Relaxed surfaces of Fe5Ge (P-3m1)

Miller indices refer to the conventional cell with roughly a = 4.0 Å, c = 5.0 Å. A slab's termination, or an adsorbate's site, needn't be the most stable one. Unless it was free, the lattice is the bulk crystal's, which may come from another functional.

A (11-20) slab (25 Fe and 5 Ge atoms, net moment 66.7 μB), relaxed in r2SCAN:
30
Lattice="5.0039 0 0 0 7.0501 0 0 0 22.2808" pbc="T T F"
Ge 2.502 3.525 6.912
Fe 3.494 1.222 7.059
Fe 1.509 5.828 7.059
Fe 0.946 1.2 7.151
Fe 0 3.525 7.151
Fe 4.058 5.85 7.151
Fe 0 0 9.082
Ge 2.502 0 9.097
Fe 1.635 2.367 9.101
Fe 4.154 2.353 9.127
Fe 0.85 4.698 9.127
Fe 3.369 4.684 9.101
Fe 0.864 1.18 11.14
Fe 3.407 1.17 11.14
Fe 0 3.525 11.14
Ge 2.502 3.525 11.14
Fe 1.597 5.881 11.14
Fe 4.14 5.87 11.14
Fe 0 0 13.199
Ge 2.502 0 13.184
Fe 1.635 2.367 13.18
Fe 4.154 2.353 13.154
Fe 0.85 4.698 13.154
Fe 3.369 4.684 13.18
Fe 0.946 1.2 15.13
Fe 0 3.525 15.129
Fe 4.058 5.85 15.13
Fe 3.494 1.222 15.222
Fe 1.509 5.828 15.222
Ge 2.502 3.525 15.369

A (11-20) slab with O added as an adsorbate (50 Fe, 10 Ge and 1 O atoms, net moment 134.6 μB), relaxed in r2SCAN with the first 36 atoms held:
61
Lattice="5.0039 7.0501 0 -5.0039 7.0501 0 0 0 22.2808" pbc="T T F"
Ge -2.502 3.525 5.662
Ge 2.502 3.525 5.662
Fe -3.494 5.828 5.809
Fe 1.509 5.828 5.809
Fe -1.509 8.272 5.809
Fe 3.494 8.272 5.809
Fe 0 3.525 5.901
Fe -0.946 5.85 5.901
Fe 4.058 5.85 5.901
Fe -4.058 8.25 5.901
Fe 0.946 8.25 5.901
Fe 0 10.575 5.901
Fe 0 0 7.832
Ge -2.502 7.05 7.847
Fe 0 7.05 7.832
Ge 2.502 7.05 7.847
Fe -0.85 2.353 7.877
Fe 1.635 2.367 7.851
Fe -1.635 4.684 7.851
Fe 0.85 4.698 7.877
Fe -0.85 9.403 7.877
Fe 1.635 9.417 7.851
Fe -1.635 11.734 7.851
Fe 0.85 11.748 7.877
Ge -2.502 3.525 9.89
Fe 0 3.525 9.89
Ge 2.502 3.525 9.89
Fe -3.407 5.881 9.89
Fe -0.864 5.87 9.89
Fe 1.597 5.881 9.89
Fe 4.14 5.87 9.89
Fe -4.14 8.23 9.89
Fe -1.597 8.22 9.89
Fe 0.864 8.23 9.89
Fe 3.407 8.22 9.89
Fe 0 10.575 9.89
Ge -2.502 7.05 11.841
Fe -0.836 2.351 11.918
Fe 0.836 4.699 11.918
Ge 2.502 7.05 11.944
Fe -0.843 9.407 11.898
Fe 1.645 9.414 11.922
Fe -1.645 11.737 11.922
Fe 0.843 11.743 11.898
Fe 1.645 2.351 11.978
Fe -1.645 4.699 11.978
Fe -4.992 7.049 11.996
Fe -0.012 7.051 11.996
Fe 0 3.525 13.905
Fe 4.006 5.835 13.882
Fe 0.998 8.265 13.882
Fe 0 10.575 13.874
Fe -3.579 5.699 14.043
Fe 1.466 5.83 13.979
Fe -0.994 5.861 13.978
Fe -4.01 8.239 13.978
Fe 3.538 8.271 13.979
Fe -1.425 8.401 14.043
Ge 2.509 3.595 14.125
Ge 2.495 10.505 14.125
O -2.502 7.05 14.851

A (11-20) slab with O added as an adsorbate (50 Fe, 10 Ge and 1 O atoms, net moment 134.2 μB), relaxed in r2SCAN with the first 36 atoms held:
61
Lattice="5.0039 7.0501 0 -5.0039 7.0501 0 0 0 22.2808" pbc="T T F"
Ge -2.502 3.525 5.662
Ge 2.502 3.525 5.662
Fe -3.494 5.828 5.809
Fe 1.509 5.828 5.809
Fe -1.509 8.272 5.809
Fe 3.494 8.272 5.809
Fe 0 3.525 5.901
Fe -0.946 5.85 5.901
Fe 4.058 5.85 5.901
Fe -4.058 8.25 5.901
Fe 0.946 8.25 5.901
Fe 0 10.575 5.901
Fe 0 0 7.832
Ge -2.502 7.05 7.847
Fe 0 7.05 7.832
Ge 2.502 7.05 7.847
Fe -0.85 2.353 7.877
Fe 1.635 2.367 7.851
Fe -1.635 4.684 7.851
Fe 0.85 4.698 7.877
Fe -0.85 9.403 7.877
Fe 1.635 9.417 7.851
Fe -1.635 11.734 7.851
Fe 0.85 11.748 7.877
Ge -2.502 3.525 9.89
Fe 0 3.525 9.89
Ge 2.502 3.525 9.89
Fe -3.407 5.881 9.89
Fe -0.864 5.87 9.89
Fe 1.597 5.881 9.89
Fe 4.14 5.87 9.89
Fe -4.14 8.23 9.89
Fe -1.597 8.22 9.89
Fe 0.864 8.23 9.89
Fe 3.407 8.22 9.89
Fe 0 10.575 9.89
Fe 0 0 11.896
Fe -0.845 2.337 11.929
Fe 1.65 2.371 11.917
Fe -1.644 4.68 11.932
Fe 0.837 4.695 11.9
Fe -0.837 9.405 11.9
Fe 1.644 9.42 11.932
Fe -1.65 11.729 11.917
Fe 0.845 11.763 11.929
Ge -2.508 7.047 11.957
Fe 0 7.05 11.952
Ge 2.508 7.053 11.957
Fe -0.003 3.54 13.884
Fe -0.976 5.837 13.883
Fe 4.008 5.809 13.901
Fe -4.008 8.291 13.901
Fe 0.976 8.264 13.883
Fe 0.003 10.561 13.884
Fe 1.475 5.825 13.963
Fe -1.475 8.275 13.963
Ge -2.502 3.525 14.104
Ge 2.502 3.525 14.076
Fe -3.538 5.834 14.102
Fe 3.538 8.267 14.102
O 0 0 14.945

A (11-20) slab (50 Fe and 10 Ge atoms, net moment 133.8 μB), relaxed in r2SCAN with the first 36 atoms held:
60
Lattice="5.0039 7.0501 0 -5.0039 7.0501 0 0 0 22.2808" pbc="T T F"
Ge -2.502 3.525 5.662
Ge 2.502 3.525 5.662
Fe -3.494 5.828 5.809
Fe 1.509 5.828 5.809
Fe -1.509 8.272 5.809
Fe 3.494 8.272 5.809
Fe 0 3.525 5.901
Fe -0.946 5.85 5.901
Fe 4.058 5.85 5.901
Fe -4.058 8.25 5.901
Fe 0.946 8.25 5.901
Fe 0 10.575 5.901
Fe 0 0 7.832
Ge -2.502 7.05 7.847
Fe 0 7.05 7.832
Ge 2.502 7.05 7.847
Fe -0.85 2.353 7.877
Fe 1.635 2.367 7.851
Fe -1.635 4.684 7.851
Fe 0.85 4.698 7.877
Fe -0.85 9.403 7.877
Fe 1.635 9.417 7.851
Fe -1.635 11.734 7.851
Fe 0.85 11.748 7.877
Ge -2.502 3.525 9.89
Fe 0 3.525 9.89
Ge 2.502 3.525 9.89
Fe -3.407 5.881 9.89
Fe -0.864 5.87 9.89
Fe 1.597 5.881 9.89
Fe 4.14 5.87 9.89
Fe -4.14 8.23 9.89
Fe -1.597 8.22 9.89
Fe 0.864 8.23 9.89
Fe 3.407 8.22 9.89
Fe 0 10.575 9.89
Fe -0.851 2.353 11.9
Fe 1.635 2.364 11.93
Fe -1.635 4.686 11.93
Fe 0.851 4.697 11.9
Ge -2.502 7.05 11.936
Ge 2.502 7.05 11.931
Fe -0.85 9.4 11.904
Fe 1.633 9.417 11.93
Fe -1.633 11.733 11.93
Fe 0.85 11.75 11.904
Fe 0.002 0.002 11.95
Fe -0.002 7.049 11.95
Fe 0 3.525 13.873
Fe -0.946 5.847 13.878
Fe 4.058 5.846 13.881
Fe -4.057 8.253 13.878
Fe 0.946 8.255 13.881
Fe 0 10.575 13.883
Fe -3.493 5.827 13.972
Fe 1.511 5.83 13.969
Fe -1.511 8.273 13.972
Fe 3.493 8.271 13.969
Ge -2.501 3.525 14.117
Ge 2.501 3.525 14.117
